Relaxed crystal structures

Mg4Zr5Zn (P4/mmm), relaxed in r2SCAN:
{"group": "P4/mmm", "cell": {"a": 3.218, "c": 21.234}, "sites": [["Zn", "1a", 0, 0, 0], ["Zr", "2h", 0.5, 0.5, 0.0847], ["Zr", "2g", 0, 0, 0.188], ["Mg", "2h", 0.5, 0.5, 0.2963], ["Mg", "2g", 0, 0, 0.3966], ["Zr", "1d", 0.5, 0.5, 0.5]]}

Mg4Zr5Zn (P4/mmm), relaxed in r2SCAN:
{"group": "P4/mmm", "cell": {"a": 3.178, "c": 21.553}, "sites": [["Zn", "1a", 0, 0, 0], ["Zr", "2h", 0.5, 0.5, 0.0851], ["Mg", "2g", 0, 0, 0.1881], ["Mg", "2h", 0.5, 0.5, 0.2884], ["Zr", "2g", 0, 0, 0.3955], ["Zr", "1d", 0.5, 0.5, 0.5]]}

LiMg2Zr4Cu (P4/mmm), relaxed in r2SCAN:
{"group": "P4/mmm", "cell": {"a": 3.192, "c": 16.413}, "sites": [["Cu", "1a", 0, 0, 0], ["Zr", "2h", 0.5, 0.5, 0.1053], ["Zr", "2g", 0, 0, 0.2384], ["Mg", "2h", 0.5, 0.5, 0.3836], ["Li", "1b", 0, 0, 0.5]]}

Mg4Zr5Zn (P4mm), relaxed in r2SCAN:
{"group": "P4mm", "cell": {"a": 3.172, "c": 21.775}, "sites": [["Zn", "1a", 0, 0, 0], ["Zr", "1b", 0.5, 0.5, 0.0872], ["Zr", "1a", 0, 0, 0.1884], ["Mg", "1b", 0.5, 0.5, 0.2967], ["Mg", "1a", 0, 0, 0.3976], ["Zr", "1b", 0.5, 0.5, 0.5055], ["Zr", "1a", 0, 0, 0.6085], ["Mg", "1b", 0.5, 0.5, 0.7152], ["Mg", "1a", 0, 0, 0.8148], ["Zr", "1b", 0.5, 0.5, 0.9181]]}
